Relaxed structures: I4/m Zr5Te4(110) on P63/mmc Ru(0001)

3 cells of Zr5Te4(110) on 14 of Ru(0001), with [1-1-3] along [01-10]; the film is strained by +2.4% and −2.7% in the plane and +0.7% along its normal. The learned potential PET-MAD placed the film on the substrate, for up to three pairs of terminations. DFT then relaxed up to 6 Å on each side of the interface, with the rest of the substrate held and the rest of the film rigid, and the same atoms of each slab alone.

The interface (84 Ru, 24 Te and 30 Zr atoms), relaxed in r2SCAN+rVV10:
138
Lattice="-8.0975 -4.6751 0 2.6992 -9.3502 0 0 0 40.32" pbc="T T F"
Ru -5.398 -12.468 7.378
Ru -4.048 -10.131 7.378
Ru -1.349 -10.131 7.378
Ru -5.398 -7.793 7.378
Ru -2.698 -7.793 7.378
Ru 0.001 -7.793 7.378
Ru -6.747 -5.455 7.378
Ru -4.048 -5.455 7.378
Ru -1.349 -5.455 7.378
Ru 1.35 -5.455 7.378
Ru -5.398 -3.118 7.378
Ru -2.698 -3.118 7.378
Ru 0.001 -3.118 7.378
Ru -1.349 -0.78 7.378
Ru -5.398 -10.908 9.43
Ru -2.699 -10.908 9.43
Ru -6.748 -8.571 9.43
Ru -4.049 -8.571 9.43
Ru -1.349 -8.571 9.43
Ru 1.35 -8.571 9.43
Ru -5.398 -6.233 9.43
Ru -2.699 -6.233 9.43
Ru 0 -6.233 9.43
Ru -6.748 -3.896 9.43
Ru -4.049 -3.896 9.43
Ru -1.349 -3.896 9.43
Ru -2.699 -1.558 9.43
Ru 0 -1.558 9.43
Ru -5.399 -12.468 11.581
Ru -4.049 -10.13 11.581
Ru -1.35 -10.13 11.581
Ru -5.399 -7.793 11.581
Ru -2.7 -7.793 11.581
Ru -0.001 -7.793 11.581
Ru -6.749 -5.455 11.581
Ru -4.049 -5.455 11.581
Ru -1.35 -5.455 11.581
Ru 1.349 -5.455 11.581
Ru -5.399 -3.118 11.581
Ru -2.7 -3.118 11.581
Ru -0.001 -3.118 11.581
Ru -1.35 -0.78 11.581
Ru -5.39 -10.904 13.722
Ru -2.704 -10.913 13.73
Ru -6.749 -8.567 13.731
Ru -4.038 -8.567 13.723
Ru -1.339 -8.556 13.722
Ru 1.351 -8.564 13.724
Ru -5.394 -6.222 13.722
Ru -2.692 -6.23 13.726
Ru -0.009 -6.236 13.731
Ru -6.744 -3.899 13.731
Ru -4.053 -3.896 13.726
Ru -1.343 -3.9 13.733
Ru -2.691 -1.556 13.726
Ru 0.008 -1.548 13.727
Ru -5.403 -12.478 15.843
Ru -1.361 -10.117 15.826
Ru -5.38 -7.776 15.813
Ru -4.05 -5.463 15.847
Ru 1.331 -5.467 15.823
Ru -2.704 -3.131 15.823
Ru -1.327 -0.766 15.84
Ru -4.038 -10.111 15.861
Ru -2.687 -7.799 15.864
Ru 0.006 -7.802 15.874
Ru -6.743 -5.481 15.892
Ru -1.346 -5.461 15.877
Ru -5.401 -3.125 15.857
Ru -0.015 -3.095 15.868
Ru 0 -10.887 17.832
Ru -5.398 -10.913 17.881
Ru -2.636 -10.924 17.935
Ru -6.711 -8.584 17.851
Ru 1.361 -8.584 17.915
Ru -4.048 -8.528 17.931
Ru -5.395 -6.279 17.939
Ru -2.696 -6.251 17.91
Ru 0.02 -6.192 17.935
Ru -6.753 -3.906 17.898
Ru -4.052 -3.873 17.92
Ru -1.359 -8.598 17.976
Ru -1.341 -3.89 17.972
Ru -0.007 -1.54 18.014
Zr -3.904 -10.032 20.187
Zr 0.475 -3.8 20.242
Zr -2.951 -2.285 20.222
Te 1.554 -6.689 20.282
Te -2.106 -5.176 20.311
Te -5.605 -3.541 20.304
Te -4.957 -7.335 20.904
Te -1.3 -8.894 20.952
Te -0.386 -1.1 20.96
Zr -4.977 -12.712 22.404
Zr -0.492 -6.492 22.415
Zr -4.115 -4.949 22.432
Zr -5.88 -9.661 22.732
Zr -2.267 -11.22 22.754
Zr -1.374 -3.447 22.75
Zr -3.182 -8.182 23.131
Zr 0.44 -9.749 23.151
Zr -6.759 -6.629 23.164
Te 1.282 -7.303 24.567
Te -2.325 -5.751 24.581
Te -5.932 -4.181 24.589
Zr -4.237 -10.837 25.22
Zr 0.261 -4.603 25.22
Zr -3.338 -3.045 25.22
Te -1.609 -9.604 25.286
Te -5.208 -8.046 25.286
Te -0.71 -1.812 25.286
Te -4.708 -11.955 27.875
Zr -2.077 -10.73 27.938
Zr -5.676 -9.172 27.938
Te -0.209 -5.722 27.875
Te -3.808 -4.163 27.875
Zr -1.177 -2.938 27.938
Te 0.502 -9.611 28.667
Te -3.097 -8.052 28.667
Te -6.696 -6.494 28.667
Zr 1.335 -7.118 29.981
Zr -2.264 -5.56 29.981
Zr -5.862 -4.001 29.981
Zr -4.055 -10.375 30.383
Zr 0.443 -4.141 30.383
Zr -3.156 -2.583 30.383
Zr -1.352 -8.953 30.878
Zr -4.951 -7.395 30.878
Zr -0.452 -1.161 30.878
Te -5.03 -12.707 32.195
Te -0.532 -6.474 32.195
Te -4.131 -4.916 32.195
Zr -2.425 -11.555 32.639
Zr -6.024 -9.997 32.639
Zr -1.525 -3.764 32.639
Te 0.188 -10.388 32.979
Te -3.411 -8.83 32.979
Te -7.01 -7.271 32.979

The strained slab of I4/m Zr5Te4(110) alone (24 Te and 30 Zr atoms), relaxed in r2SCAN+rVV10:
54
Lattice="-8.0975 -4.6751 0 2.6992 -9.3502 0 0 0 25.92" pbc="T T F"
Te 1.575 -6.562 6.585
Te -2.024 -5.004 6.585
Te -5.623 -3.446 6.585
Zr -3.913 -10.061 6.931
Zr 0.586 -3.828 6.931
Zr -3.014 -2.269 6.931
Te -1.316 -8.913 7.332
Te -4.915 -7.355 7.332
Te -0.416 -1.122 7.332
Zr -4.999 -12.724 8.692
Zr -0.5 -6.49 8.692
Zr -4.099 -4.932 8.692
Zr -2.272 -11.221 9.166
Zr -5.871 -9.662 9.166
Zr -1.372 -3.429 9.166
Zr 0.437 -9.748 9.543
Zr -3.162 -8.19 9.543
Zr -6.76 -6.632 9.543
Te 1.268 -7.306 10.89
Te -2.331 -5.748 10.891
Te -5.929 -4.189 10.89
Zr -4.244 -10.842 11.601
Zr 0.255 -4.609 11.601
Zr -3.344 -3.051 11.601
Te -1.616 -9.61 11.667
Te -5.215 -8.052 11.667
Te -0.716 -1.818 11.667
Te -4.714 -11.961 14.256
Zr -2.083 -10.736 14.319
Zr -5.682 -9.178 14.319
Te -0.215 -5.727 14.256
Te -3.814 -4.169 14.256
Zr -1.183 -2.944 14.319
Te 0.495 -9.616 15.048
Te -3.104 -8.058 15.048
Te -6.702 -6.5 15.048
Zr 1.329 -7.124 16.362
Zr -2.27 -5.566 16.362
Zr -5.869 -4.007 16.362
Zr -4.062 -10.38 16.764
Zr 0.437 -4.147 16.764
Zr -3.162 -2.589 16.764
Zr -1.358 -8.959 17.259
Zr -4.957 -7.401 17.259
Zr -0.459 -1.167 17.259
Te -5.037 -12.713 18.576
Te -0.538 -6.48 18.576
Te -4.137 -4.921 18.576
Zr -2.431 -11.561 19.02
Zr -6.03 -10.003 19.02
Zr -1.531 -3.769 19.02
Te 0.182 -10.394 19.36
Te -3.417 -8.835 19.36
Te -7.016 -7.277 19.36
